Relaxed point defects in MgSiAl4As6 (I-42d)

Each is one defect in a periodic cell, named by the atoms that it adds and removes. Nearby atoms may have rearranged, and its site needn't be the most stable one. Unless it was free, the lattice is the bulk crystal's, which may come from another functional.

One Al vacancy (Al31As48Mg8Si8, charge -2, atomic moments summing to 0.5 μB), relaxed in r2SCAN:
95
Lattice="-11.4672 0 0 -5.7336 -11.4672 0 2.8668 2.8668 16.8069" pbc="T T T"
Si -8.599 -2.868 0.004
As -15.676 -9.976 1.388
As -9.939 -9.966 1.401
As -12.996 -7.226 1.395
As -7.26 -7.227 1.391
As -9.946 -4.242 1.402
As -4.199 -4.24 1.392
As -7.252 -1.499 1.41
As -1.53 -1.498 1.388
Al -5.734 -8.604 2.747
Al -11.468 -8.589 2.757
Al -8.6 -5.735 2.834
Al -2.866 -5.732 2.838
Al -11.47 -2.862 2.752
Al -5.726 -2.88 2.759
Al -8.606 -0.003 2.833
Al -2.858 0 2.832
As -12.848 -10.024 4.189
As -7.093 -10.035 4.205
As -10.099 -7.153 4.213
As -4.367 -7.17 4.2
As -12.835 -4.294 4.205
As -7.102 -4.313 4.212
As -10.107 -1.43 4.206
As -4.351 -1.441 4.19
Al -14.352 -8.613 5.586
Al -8.598 -8.599 5.576
Al -8.603 -2.868 5.577
Al -2.85 -2.854 5.589
Al -5.733 0 5.613
Al -5.735 -5.756 5.669
Al -11.465 -5.711 5.671
Al 0 0 5.681
As -15.662 -10.111 7.035
As -9.961 -10.098 6.962
As -13.002 -7.097 7
As -7.243 -7.138 7.045
As -4.201 -4.37 7.001
As -9.956 -4.329 7.047
As -7.237 -1.368 6.963
As -1.539 -1.354 7.035
Mg -11.456 -8.597 8.394
Si -8.6 -5.735 8.413
Si -2.867 -5.734 8.42
Mg -5.745 -2.872 8.396
Si -8.594 -0.072 8.43
Si -2.869 0.074 8.432
Mg -5.794 -8.731 8.525
Mg -11.41 -2.738 8.524
As -9.973 -7.069 9.808
As -4.231 -7.107 9.798
As -7.229 -4.4 9.809
As -1.504 -4.361 9.802
As -4.255 -1.339 9.781
As -7.209 1.34 9.783
As -9.994 -1.141 9.943
As -1.469 1.14 9.947
Al -8.58 -8.677 11.085
Al -8.621 -2.794 11.088
Al -14.334 -8.647 11.184
Al -5.74 -5.769 11.233
Al -11.46 -5.699 11.233
Al -2.865 -2.817 11.188
Al -5.732 -0.001 11.236
As -1.431 -1.424 12.548
As 1.436 1.43 12.549
As -7.183 -7.275 12.584
As -12.889 -7.218 12.589
As -10.022 -4.192 12.586
As -4.312 -4.248 12.587
As -7.165 -1.505 12.608
As -4.303 1.506 12.608
Al -8.601 -5.734 13.924
Al -8.614 0.031 13.93
Al -2.853 -0.034 13.928
Al -5.69 -8.662 13.979
Al -11.477 -8.605 14.038
Al -2.867 -5.733 13.952
Al -5.725 -2.864 14.036
Al -11.52 -2.808 13.979
As -10.092 -7.07 15.393
As -4.378 -7.078 15.381
As -7.109 -4.396 15.391
As -1.359 -4.389 15.384
As -10.103 -1.337 15.38
As -4.368 -1.328 15.41
As -7.099 1.327 15.411
As -1.371 1.339 15.385
Mg -2.874 -8.602 16.775
Si -11.469 -5.734 16.787
Si -5.735 -5.734 16.786
Mg -8.611 -2.859 16.78
Mg -2.861 -2.866 16.779
Si -0.001 0.001 16.775
Mg -2.859 2.862 16.791

One Si vacancy (Al32As48Mg8Si7, charge -4), relaxed in r2SCAN:
95
Lattice="-11.4672 0 0 -5.7336 -11.4672 0 2.8668 2.8668 16.8069" pbc="T T T"
Si -8.602 -8.644 0
Mg -5.64 -5.635 0.108
Mg -0.092 -0.099 0.107
As -15.674 -9.977 1.367
As -9.938 -10.019 1.41
As -13 -7.181 1.409
As -7.26 -7.224 1.369
As -9.978 -4.213 1.403
As -4.089 -4.142 1.381
As -1.644 -1.593 1.376
As -7.222 -1.523 1.408
Al -11.468 -8.6 2.704
Al -5.734 -8.603 2.74
Al -5.669 -2.996 2.716
Al -11.531 -2.74 2.711
Al -8.61 -5.716 2.802
Al -2.99 -5.678 2.801
Al -2.744 -0.06 2.797
Al -8.59 -0.019 2.801
As -12.827 -10.036 4.189
As -7.106 -9.996 4.231
As -10.106 -7.166 4.189
As -4.364 -7.21 4.232
As -12.827 -4.295 4.175
As -7.137 -4.293 4.228
As -10.064 -1.441 4.223
As -4.373 -1.439 4.177
Al -2.865 -2.866 5.512
Al -14.334 -8.625 5.567
Al -8.604 -8.583 5.567
Al -11.484 -5.717 5.617
Al -5.745 -5.744 5.625
Al -8.603 -2.867 5.595
Al -5.716 -0.019 5.619
Al 0.014 0.007 5.622
As -15.672 -10.108 7.02
As -9.939 -10.1 7
As -12.991 -7.11 6.996
As -7.268 -7.095 7.019
As -9.959 -4.372 7.019
As -4.2 -4.369 6.982
As -7.251 -1.355 7.016
As -1.52 -1.369 6.984
Mg -11.472 -8.613 8.398
Mg -5.738 -8.603 8.412
Si -8.603 -5.726 8.41
Si -2.87 -5.739 8.388
Mg -11.476 -2.86 8.413
Mg -5.718 -2.866 8.387
Si -8.609 -0.013 8.417
Si -2.848 0.001 8.391
As -9.97 -7.088 9.788
As -4.228 -7.073 9.804
As -7.225 -4.378 9.792
As -1.508 -4.403 9.802
As -9.974 -1.346 9.828
As -4.217 -1.343 9.785
As -7.242 1.338 9.8
As -1.493 1.333 9.819
Al -14.35 -8.618 11.19
Al -8.602 -8.595 11.177
Al -11.471 -5.755 11.236
Al -5.728 -5.718 11.24
Al -8.593 -2.879 11.184
Al -2.848 -2.853 11.185
Al -5.726 -0.004 11.212
Al -0.001 -0.005 11.297
As -12.907 -7.234 12.622
As -7.15 -7.207 12.583
As -10.05 -4.268 12.583
As -4.29 -4.234 12.62
As -7.12 -1.503 12.57
As -1.438 -1.505 12.635
As -4.341 1.502 12.57
As 1.437 1.499 12.632
Al -8.598 -5.735 13.978
Al -2.866 -5.734 14.029
Al -8.643 -0.13 14.008
Al -2.819 0.127 14.011
Al -5.856 -8.68 14.093
Al -11.474 -8.618 14.081
Al -5.725 -2.856 14.08
Al -11.34 -2.793 14.092
As -10.092 -7.076 15.432
As -4.375 -7.126 15.398
As -7.106 -4.393 15.435
As -1.357 -4.341 15.399
As -4.331 -1.327 15.404
As -10.186 -1.22 15.43
As -1.28 1.22 15.435
As -7.135 1.322 15.406
Mg -8.686 -2.768 16.696
Mg -2.784 2.765 16.699
Si -11.465 -5.693 16.805
Si -5.731 -0.002 16.804

One Si vacancy (Al32As48Mg8Si7, charge -3, atomic moments summing to 0.5 μB), relaxed in r2SCAN:
95
Lattice="-11.4672 0 0 -5.7336 -11.4672 0 2.8668 2.8668 16.8069" pbc="T T T"
Si -14.307 -8.592 0.003
Si -8.627 -8.612 0.004
Mg -5.637 -5.653 0.122
Mg -0.095 -0.082 0.119
As -15.667 -9.979 1.374
As -9.928 -10.018 1.407
As -13.006 -7.188 1.41
As -7.265 -7.225 1.375
As -9.978 -4.204 1.4
As -4.093 -4.149 1.394
As -1.634 -1.591 1.388
As -7.218 -1.533 1.399
Al -11.466 -8.603 2.709
Al -5.732 -8.603 2.746
Al -5.676 -3.001 2.729
Al -11.523 -2.739 2.728
Al -8.618 -5.72 2.807
Al -2.987 -5.683 2.816
Al -2.746 -0.061 2.811
Al -8.58 -0.02 2.806
As -12.827 -10.033 4.19
As -7.1 -10.002 4.232
As -10.106 -7.172 4.192
As -4.367 -7.207 4.237
As -12.824 -4.296 4.181
As -7.138 -4.303 4.231
As -10.063 -1.434 4.229
As -4.375 -1.441 4.18
Al -2.864 -2.866 5.517
Al -14.335 -8.625 5.567
Al -8.598 -8.585 5.566
Al -11.481 -5.72 5.621
Al -5.751 -5.75 5.635
Al -8.603 -2.869 5.592
Al -5.718 -0.016 5.62
Al 0.018 0.012 5.635
As -15.663 -10.106 7.03
As -9.938 -10.098 6.996
As -12.991 -7.113 6.993
As -7.276 -7.097 7.029
As -9.957 -4.371 7.022
As -4.201 -4.369 6.979
As -7.252 -1.361 7.014
As -1.526 -1.367 6.987
Mg -11.464 -8.606 8.394
Mg -5.735 -8.602 8.409
Si -8.608 -5.726 8.416
Si -2.87 -5.74 8.378
Mg -11.481 -2.862 8.408
Mg -5.723 -2.873 8.384
Si -8.595 -0.011 8.417
Si -2.858 0.002 8.389
As -9.974 -7.082 9.805
As -4.23 -7.065 9.798
As -7.227 -4.382 9.802
As -1.51 -4.407 9.797
As -9.966 -1.351 9.818
As -4.233 -1.342 9.785
As -7.224 1.34 9.802
As -1.501 1.339 9.811
Al -14.322 -8.59 11.158
Al -8.603 -8.596 11.178
Al -11.472 -5.742 11.245
Al -5.73 -5.726 11.244
Al -8.595 -2.875 11.185
Al -2.878 -2.877 11.155
Al -5.727 -0.003 11.23
Al 0 -0.003 11.259
As -12.898 -7.227 12.627
As -7.156 -7.216 12.6
As -10.045 -4.254 12.602
As -4.303 -4.238 12.624
As -7.141 -1.498 12.596
As -1.451 -1.52 12.577
As -4.322 1.499 12.594
As 1.448 1.52 12.575
Al -8.599 -5.735 13.993
Al -2.867 -5.733 14.023
Al -8.644 -0.046 13.968
Al -2.819 0.051 13.971
Al -5.785 -8.663 14.056
Al -11.467 -8.61 14.086
Al -5.732 -2.859 14.088
Al -11.42 -2.808 14.055
As -10.043 -7.121 15.449
As -4.387 -7.099 15.409
As -1.348 -4.368 15.412
As -4.327 -1.339 15.409
As -10.281 -1.138 15.366
As -1.177 1.129 15.371
As -7.136 1.339 15.41
As -7.157 -4.347 15.45
Mg -2.708 2.694 16.744
Mg -8.757 -2.699 16.751
Si -5.732 -0.002 16.798

One interstitial As atom (Al32As49Mg8Si8, charge +1), loosely relaxed in r2SCAN:
97
Lattice="-11.4672 0 0 -5.7336 -11.4672 0 2.8668 2.8668 16.8069" pbc="T T T"
Mg -11.496 -5.788 0.005
As -4.194 -4.218 1.337
As -7.248 -1.599 1.272
As -15.632 -9.981 1.4
As -9.892 -9.99 1.388
As -13.02 -7.274 1.45
As -7.246 -7.251 1.411
As -9.934 -4.292 1.354
As -1.497 -1.509 1.374
Al -11.42 -8.619 2.732
Al -11.469 -2.931 2.699
Al -5.729 -2.882 2.717
Al -8.604 -0.202 2.704
Al -5.7 -8.613 2.773
Al -8.606 -5.749 2.828
Al -2.862 -5.66 2.779
Al -2.823 -0.025 2.829
As -12.5 -10.492 3.932
As -4.625 -6.791 4.082
As -7.083 -10.032 4.212
As -10.106 -7.186 4.22
As -12.809 -4.335 4.187
As -7.204 -4.19 4.179
As -10.151 -1.495 4.161
As -4.284 -1.525 4.175
As -14.682 -9.804 4.69
Al -8.59 -8.607 5.555
Al -11.412 -5.692 5.645
Al -2.819 -2.916 5.559
Al -8.66 -2.828 5.568
Al -0.035 -0.061 5.624
Al -14.615 -7.735 5.718
Al -5.89 -5.53 5.689
Al -5.589 -0.166 5.71
As -15.607 -10.197 6.983
As -9.903 -10.119 7
As -7.276 -7.071 6.984
As -9.918 -4.346 7.029
As -4.189 -4.337 7.031
As -7.246 -1.406 7.014
As -1.525 -1.409 7.01
As -12.912 -6.95 7.147
Mg -5.692 -8.54 8.336
Mg -11.444 -8.654 8.401
Si -8.602 -5.736 8.423
Mg -11.453 -2.865 8.425
Si -2.827 -0.009 8.405
Si -2.848 -5.632 8.508
Mg -5.713 -2.861 8.455
Si -8.512 -0.044 8.461
As -9.972 -7.087 9.797
As -4.202 -7.075 9.802
As -7.218 -4.412 9.811
As -9.941 -1.348 9.811
As -4.203 -1.321 9.818
As -7.193 1.337 9.834
As -1.423 1.352 9.75
As -1.469 -4.335 9.888
Al -8.559 -8.605 11.131
Al -14.307 -8.601 11.176
Al -5.717 -5.75 11.238
Al -8.577 -2.882 11.168
Al -2.855 -2.83 11.209
Al 0.034 0.01 11.236
Al -11.441 -5.74 11.265
Al -5.697 -0.006 11.267
As -12.871 -7.241 12.614
As -7.144 -7.241 12.593
As -4.284 -4.257 12.593
As -10.008 -4.24 12.616
As -7.14 -1.517 12.601
As -1.395 -1.477 12.613
As -4.253 1.499 12.594
As 1.456 1.5 12.604
Al -11.432 -8.618 14.044
Al -5.711 -8.599 14.041
Al -8.576 -5.75 13.965
Al -2.843 -5.74 13.966
Al -5.727 -2.915 14.032
Al -8.58 -0.015 13.953
Al -2.835 0.001 13.968
Al -11.444 -2.865 14.052
As -4.337 -1.397 15.343
As -10.074 -7.081 15.4
As -4.334 -7.081 15.399
As -7.097 -4.417 15.412
As -1.349 -4.4 15.401
As -10.073 -1.344 15.402
As -7.071 1.307 15.38
As -1.349 1.354 15.391
Si -5.72 -0.094 16.726
Si -11.453 -5.753 16.784
Si -5.702 -5.744 16.793
Mg -2.864 -2.892 16.798
Si 0.02 0.017 16.768
Mg -8.562 2.851 16.784
Mg -2.846 2.866 16.801

One interstitial As atom (Al32As49Mg8Si8, charge +3), loosely relaxed in r2SCAN:
97
Lattice="-11.4672 0 0 -5.7336 -11.4672 0 2.8668 2.8668 16.8069" pbc="T T T"
Mg -17.135 -11.441 0.019
Mg -5.761 -5.743 0.005
Mg -5.801 0.006 0.035
As -12.677 -4.525 1.226
As -9.942 -9.98 1.387
As -15.638 -9.906 1.427
As -7.287 -7.243 1.389
As -9.992 -4.213 1.43
As -4.227 -4.214 1.396
As -7.324 -1.54 1.414
As -1.532 -1.452 1.406
As -13.064 -7.202 1.459
Al -11.396 -8.595 2.793
Al -5.771 -8.597 2.77
Al -5.771 -2.853 2.794
Al -8.584 0.032 2.848
Al -8.614 -5.813 2.884
Al -11.451 -2.743 2.898
Al -2.904 0.02 2.892
Al -2.997 -5.739 3.004
As -12.826 -10 4.192
As -7.112 -10.036 4.216
As -7.133 -4.315 4.191
As -4.403 -1.423 4.215
As -10.103 -7.17 4.255
As -4.444 -7.203 4.277
As -12.849 -4.285 4.271
As -10.057 -1.359 4.269
Al -14.333 -8.607 5.597
Al -8.593 -8.614 5.611
Al -8.584 -2.865 5.596
Al -2.924 -2.825 5.616
Al -11.455 -5.743 5.707
Al -5.786 -5.726 5.7
Al -5.735 0.032 5.669
Al -0.018 0.034 5.698
As -15.666 -10.089 7.027
As -9.94 -10.095 7.027
As -13.008 -7.099 7.011
As -7.281 -7.106 7.037
As -9.929 -4.352 7.012
As -4.222 -4.366 7.013
As -1.54 -1.364 7.01
As -7.255 -1.35 7.003
Mg -11.476 -8.594 8.416
Mg -5.731 -8.594 8.419
Si -8.611 -5.732 8.421
Si -2.873 -5.736 8.415
Mg -11.464 -2.857 8.395
Mg -5.731 -2.848 8.415
Si -8.602 -0.002 8.413
Si -2.871 -0.002 8.418
As -9.972 -7.073 9.808
As -4.23 -7.079 9.811
As -7.234 -4.386 9.797
As -1.48 -4.394 9.782
As -9.965 -1.348 9.801
As -4.22 -1.344 9.822
As -7.231 1.332 9.804
As -1.487 1.325 9.798
Al -8.599 -8.622 11.123
Al -8.599 -2.868 11.147
Al -2.828 -2.874 11.141
Al -14.33 -8.618 11.157
Al -11.475 -5.74 11.221
Al -5.73 -5.728 11.209
Al -5.734 0.001 11.228
Al 0.009 -0.01 11.224
As -7.15 -7.263 12.548
As -12.899 -7.236 12.59
As -10.025 -4.243 12.598
As -4.266 -4.245 12.561
As -7.157 -1.515 12.607
As -1.411 -1.49 12.622
As -4.307 1.504 12.589
As 1.428 1.469 12.619
Al -8.606 -5.8 13.881
Al -2.882 -5.762 13.926
Al -8.528 0.028 13.939
Al -2.892 0.002 13.932
Al -11.453 -8.578 14.015
Al -5.725 -8.588 14.019
Al -11.502 -2.938 14.026
Al -5.666 -2.865 13.983
As -6.931 -4.574 15.221
As -10.094 -7.05 15.402
As -4.319 -7.128 15.399
As -1.428 -4.392 15.387
As -10.154 -1.293 15.43
As -4.368 -1.343 15.404
As -7.098 1.376 15.388
As -1.451 1.416 15.355
Mg -8.357 -3.168 16.565
Si -11.518 -5.722 16.721
Si -5.749 0.026 16.728
Si -5.679 -5.81 16.792
Si -0.12 0.14 16.769

One interstitial As atom (Al32As49Mg8Si8, charge -1), loosely relaxed in r2SCAN:
97
Lattice="-11.4672 0 0 -5.7336 -11.4672 0 2.8668 2.8668 16.8069" pbc="T T T"
Si -8.607 -2.917 -0.001
Mg -5.768 -0.085 0.018
Mg -5.756 -5.713 0.149
As -7.334 -7.396 1.274
As -10.035 -4.257 1.338
As -15.664 -9.978 1.388
As -9.94 -10.042 1.358
As -12.977 -7.262 1.372
As -4.113 -4.186 1.378
As -7.284 -1.578 1.438
As -1.462 -1.467 1.357
Al -8.822 -5.95 2.619
Al -11.491 -8.686 2.713
Al -11.488 -2.875 2.743
Al -5.703 -8.561 2.752
Al -2.839 -5.753 2.821
Al -5.699 -2.889 2.803
Al -8.614 -0.038 2.827
Al -2.774 0.043 2.811
As -6.705 -5.177 3.294
As -4.239 -1.383 4.142
As -12.812 -10.127 4.178
As -7.068 -9.973 4.202
As -10.18 -7.244 4.185
As -4.237 -7.24 4.228
As -12.821 -4.315 4.189
As -10.174 -1.397 4.189
As -6.673 -3.459 5.067
Al -8.61 -8.595 5.545
Al -14.248 -8.671 5.566
Al -11.491 -5.764 5.63
Al -5.711 -5.745 5.552
Al -2.85 -2.88 5.555
Al -5.703 -0.068 5.624
Al -8.796 -2.685 5.747
Al -0.016 0.044 5.664
As -7.281 -7.061 6.934
As -15.667 -10.07 7.025
As -9.927 -10.12 6.979
As -12.94 -7.159 7.019
As -10.014 -4.387 7.016
As -4.126 -4.446 7
As -1.513 -1.373 6.999
As -7.319 -1.243 7.109
Mg -5.744 -2.914 8.261
Mg -11.419 -8.637 8.414
Mg -5.754 -8.546 8.36
Si -2.787 -5.759 8.412
Si -8.601 -5.722 8.376
Mg -11.481 -2.859 8.432
Si -2.863 -0.015 8.383
Si -8.61 0.1 8.499
As -4.256 -1.377 9.743
As -9.944 -7.078 9.795
As -4.214 -7.076 9.791
As -7.223 -4.382 9.769
As -1.466 -4.411 9.841
As -9.959 -1.334 9.818
As -1.484 1.336 9.77
As -7.21 1.393 9.879
Al -8.585 -8.619 11.137
Al -2.883 -2.878 11.132
Al -14.333 -8.564 11.192
Al -11.436 -5.747 11.246
Al -5.726 -5.735 11.205
Al -8.586 -2.873 11.154
Al -5.707 -0.026 11.225
Al -0.009 -0.013 11.225
As -12.877 -7.221 12.628
As -7.156 -7.246 12.57
As -10.027 -4.24 12.609
As -4.298 -4.248 12.59
As -7.133 -1.522 12.594
As -1.449 -1.514 12.581
As -4.274 1.474 12.595
As 1.441 1.474 12.575
Al -8.604 -5.766 13.942
Al -8.571 -0.013 13.93
Al -5.744 -8.652 13.997
Al -11.446 -8.625 14.038
Al -2.854 -5.721 13.972
Al -11.489 -2.877 14.041
Al -2.859 -0.032 13.981
Al -5.718 -2.898 14.051
As -4.352 -7.151 15.312
As -10.078 -1.341 15.335
As -10.085 -7.101 15.404
As -7.098 -4.451 15.362
As -1.395 -4.37 15.446
As -4.349 -1.382 15.427
As -7.073 1.308 15.382
As -1.358 1.318 15.395
Si -5.753 -5.871 16.695
Mg -8.632 -2.916 16.723
Mg -14.283 -8.595 16.756
Si -11.465 -5.748 16.789
Si 0.079 0.009 16.771

One interstitial As atom (Al32As49Mg8Si8, charge -3), loosely relaxed in r2SCAN:
97
Lattice="-11.4672 0 0 -5.7336 -11.4672 0 2.8668 2.8668 16.8069" pbc="T T T"
Si -14.345 -8.645 0.017
Si -8.591 -8.612 0.019
Mg -11.549 -5.711 0.046
Si -8.599 -2.87 0.002
Mg -0.026 -0.052 0.019
Si -3.428 -2.502 0.509
As -15.712 -9.996 1.417
As -9.917 -10.016 1.414
As -12.986 -7.319 1.448
As -7.22 -7.191 1.364
As -9.955 -4.235 1.4
As -7.277 -1.485 1.418
As -1.501 -1.433 1.524
As -4.513 -4.365 1.795
Al -11.457 -8.673 2.773
Al -5.734 -8.564 2.756
Al -8.61 -5.743 2.82
Al -11.455 -2.838 2.765
Al -8.633 -0.011 2.85
Al -2.895 -5.785 2.853
Al -5.887 -2.824 2.933
Al -2.842 0.024 2.898
As -12.842 -10.067 4.246
As -7.089 -9.986 4.246
As -10.109 -7.185 4.205
As -12.834 -4.31 4.184
As -4.362 -7.215 4.275
As -7.229 -4.305 4.324
As -10.092 -1.449 4.256
As -4.374 -1.419 4.259
Al -14.345 -8.637 5.614
Al -8.597 -8.582 5.589
Al -11.482 -5.739 5.636
Al -2.863 -2.876 5.56
Al -5.748 -5.741 5.658
Al -8.666 -2.873 5.684
Al -5.734 -0.014 5.701
Al 0.01 0.01 5.651
As -15.682 -10.125 7.043
As -9.919 -10.104 7.018
As -12.996 -7.108 7.001
As -7.266 -7.1 7.031
As -4.207 -4.368 6.994
As -1.496 -1.38 6.989
As -10.004 -4.396 7.067
As -7.258 -1.384 7.058
Mg -11.464 -8.607 8.376
Mg -5.73 -8.598 8.419
Si -8.611 -5.743 8.42
Si -2.868 -5.73 8.388
Mg -5.71 -2.873 8.424
Si -8.617 -0.028 8.428
Si -2.816 -0.006 8.386
Mg -11.483 -2.857 8.457
As -9.947 -7.133 9.784
As -4.23 -7.055 9.795
As -7.243 -4.382 9.794
As -1.499 -4.423 9.815
As -4.152 -1.361 9.774
As -7.227 1.333 9.764
As -1.465 1.324 9.825
As -9.962 -1.358 9.861
Al -14.308 -8.591 11.121
Al -5.652 0.013 11.132
Al -8.561 -8.607 11.182
Al -11.45 -5.797 11.209
Al -5.729 -5.693 11.235
Al -8.606 -2.903 11.22
Al -2.832 -2.896 11.207
Al 0.013 -0.01 11.299
As -6.993 -1.51 12.455
As -12.883 -7.264 12.587
As -7.15 -7.17 12.579
As -10.103 -4.306 12.579
As -4.288 -4.25 12.642
As -1.417 -1.515 12.637
As -4.312 1.499 12.564
As 1.466 1.548 12.56
Al -8.345 0.138 13.735
Al -2.868 0.03 13.926
Al -5.751 -8.576 13.997
Al -2.87 -5.81 13.972
Al -8.597 -5.699 13.975
Al -11.41 -8.572 14.056
Al -5.741 -2.865 14.084
Al -11.437 -2.838 14.126
As -9.419 -1.667 14.732
As -1.406 1.406 15.225
As -10.043 -7.08 15.441
As -4.376 -7.119 15.415
As -1.366 -4.491 15.366
As -4.331 -1.33 15.41
As -7.051 1.386 15.397
As -7.11 -4.39 15.47
As 0.341 -1.602 16.481
Mg -2.736 -2.845 16.771
Mg -2.797 2.791 16.802

One interstitial As atom (Al32As49Mg8Si8, charge +2, atomic moments summing to 0.5 μB), loosely relaxed in r2SCAN:
97
Lattice="-11.4672 0 0 -5.7336 -11.4672 0 2.8668 2.8668 16.8069" pbc="T T T"
Mg -11.484 -11.416 0.002
Si -3.032 -2.776 0.004
Mg -11.425 -0.018 0.027
As -12.827 -4.708 1.176
As -9.92 -9.969 1.392
As -15.665 -9.922 1.416
As -7.266 -7.242 1.393
As -9.805 -4.186 1.407
As -4.383 -4.181 1.426
As -1.553 -1.501 1.404
As -7.262 -1.428 1.41
As -13.111 -7.244 1.475
Al -11.386 -8.588 2.794
Al -5.767 -8.599 2.771
Al -11.437 -2.86 2.777
Al -5.823 -2.792 2.822
Al -8.604 0.039 2.847
Al -8.549 -5.749 2.874
Al -2.887 0 2.879
Al -3.084 -5.688 2.966
As -12.83 -9.99 4.194
As -7.116 -10.036 4.213
As -10.083 -7.131 4.223
As -12.863 -4.294 4.24
As -7.115 -4.285 4.245
As -10.1 -1.405 4.206
As -4.392 -1.413 4.231
As -4.453 -7.198 4.287
Al -14.337 -8.598 5.595
Al -8.601 -8.598 5.589
Al -8.618 -2.85 5.589
Al -2.904 -2.834 5.605
Al -11.475 -5.738 5.681
Al -5.775 -5.714 5.718
Al -5.734 0.041 5.668
Al -0.012 0.009 5.662
As -15.673 -10.101 7.006
As -9.937 -10.081 7.028
As -13.003 -7.104 7.015
As -7.29 -7.097 7.033
As -4.205 -4.364 7.026
As -9.954 -4.348 7.01
As -1.535 -1.362 7.01
As -7.266 -1.346 6.992
Mg -11.475 -8.595 8.422
Mg -5.734 -8.596 8.399
Si -8.622 -5.722 8.414
Si -2.868 -5.742 8.421
Mg -11.476 -2.856 8.406
Mg -5.737 -2.844 8.401
Si -8.602 0.002 8.404
Si -2.866 0.004 8.413
As -9.971 -7.07 9.808
As -4.233 -7.093 9.813
As -7.234 -4.383 9.792
As -1.486 -4.4 9.795
As -9.962 -1.344 9.796
As -4.227 -1.34 9.814
As -7.235 1.331 9.805
As -1.481 1.33 9.8
Al -8.594 -8.615 11.125
Al -8.6 -2.866 11.146
Al -2.838 -2.87 11.141
Al -14.331 -8.627 11.17
Al -11.473 -5.743 11.227
Al -5.734 -5.733 11.209
Al -5.738 -0.001 11.232
Al 0.02 -0.009 11.228
As -7.15 -7.26 12.561
As -12.899 -7.241 12.594
As -10.027 -4.242 12.593
As -4.277 -4.243 12.563
As -7.164 -1.517 12.613
As -1.402 -1.497 12.606
As -4.305 1.506 12.581
As 1.446 1.452 12.644
Al -8.614 -5.79 13.892
Al -2.887 -5.765 13.927
Al -2.87 0.007 13.913
Al -11.464 -8.599 14.024
Al -5.721 -8.598 14.029
Al -11.5 -2.939 14.028
Al -5.675 -2.864 13.998
Al -8.52 0.006 13.996
As -6.961 -4.558 15.246
As -10.109 -7.052 15.389
As -4.314 -7.131 15.404
As -1.434 -4.395 15.379
As -4.337 -1.326 15.367
As -7.062 1.349 15.427
As -1.44 1.404 15.354
As -10.189 -1.331 15.458
Si -11.532 -5.731 16.72
Mg -8.163 -3.065 16.726
Si -5.67 -5.796 16.794
Mg -2.915 -2.878 16.786
Si -5.64 0.045 16.775

One interstitial Mg atom (Al32As48Mg9Si8, charge +1, atomic moments summing to 0.2 μB), relaxed in r2SCAN:
97
Lattice="-11.4672 0 0 -5.7336 -11.4672 0 2.8668 2.8668 16.8069" pbc="T T T"
As -4.248 -4.291 1.324
As -1.49 -1.448 1.343
As -15.658 -9.96 1.411
As -9.962 -9.957 1.37
As -12.976 -7.24 1.385
As -7.28 -7.246 1.417
As -9.91 -4.263 1.375
As -7.286 -1.476 1.38
Al -11.344 -2.866 2.747
Al -5.847 -2.882 2.745
Al -11.464 -8.605 2.763
Al -5.733 -8.606 2.75
Al -2.882 -5.852 2.846
Al -8.601 0.015 2.848
Al -2.869 0.143 2.844
Al -8.605 -5.74 2.852
Mg -2.873 -2.877 2.859
As -12.829 -10.032 4.202
As -7.079 -10.012 4.23
As -10.102 -7.176 4.206
As -4.388 -7.196 4.229
As -12.794 -4.325 4.229
As -7.115 -4.318 4.225
As -10.085 -1.417 4.224
As -4.393 -1.408 4.227
Al -14.338 -8.628 5.579
Al -8.6 -8.597 5.582
Al -8.603 -2.874 5.583
Al -11.421 -5.785 5.718
Al -5.734 -5.737 5.665
Al -2.867 -2.887 5.744
Al 0.006 0.009 5.668
Al -5.778 0.057 5.718
As -15.667 -10.103 7.014
As -9.922 -10.097 7.011
As -13.014 -7.109 7.008
As -7.267 -7.098 7.01
As -9.934 -4.358 7.018
As -7.268 -1.375 7.018
As -1.511 -1.345 7.045
As -4.224 -4.396 7.053
Mg -11.468 -8.602 8.404
Mg -5.736 -8.602 8.402
Si -2.865 -5.751 8.444
Si -8.595 -5.73 8.42
Mg -11.464 -2.877 8.431
Mg -5.742 -2.861 8.43
Si -8.603 0.001 8.423
Si -2.865 0.016 8.44
As -9.971 -7.078 9.799
As -4.242 -7.093 9.817
As -7.231 -4.393 9.811
As -1.495 -4.4 9.813
As -9.969 -1.346 9.813
As -4.232 -1.342 9.809
As -7.225 1.342 9.799
As -1.489 1.351 9.815
Al -14.333 -8.612 11.159
Al -8.604 -8.597 11.159
Al -11.464 -5.743 11.239
Al -5.732 -5.731 11.24
Al -8.606 -2.875 11.163
Al -2.87 -2.875 11.16
Al -5.734 0.004 11.231
Al 0.003 0 11.239
As -12.902 -7.239 12.6
As -7.171 -7.223 12.597
As -10.034 -4.245 12.603
As -4.299 -4.235 12.607
As -7.163 -1.499 12.589
As -1.432 -1.504 12.593
As -4.307 1.502 12.595
As 1.435 1.497 12.604
Al -8.589 0.001 13.941
Al -2.872 -0.004 13.932
Al -11.468 -8.6 14.041
Al -5.73 -8.583 14.022
Al -8.598 -5.733 13.964
Al -2.863 -5.739 13.956
Al -11.477 -2.881 14.026
Al -5.739 -2.861 14.035
As -10.098 -7.074 15.397
As -4.374 -7.063 15.398
As -7.104 -4.385 15.39
As -1.361 -4.406 15.397
As -10.08 -1.36 15.364
As -4.363 -1.327 15.387
As -7.105 1.332 15.392
As -1.39 1.363 15.351
Mg -14.264 -8.526 16.742
Mg -2.949 -2.946 16.735
Si -0.015 -0.006 16.666
Mg -8.608 -8.602 16.785
Si -11.463 -5.743 16.794
Si -5.746 -5.725 16.787
Mg -8.597 -2.867 16.79
Si -5.736 -0.003 16.781
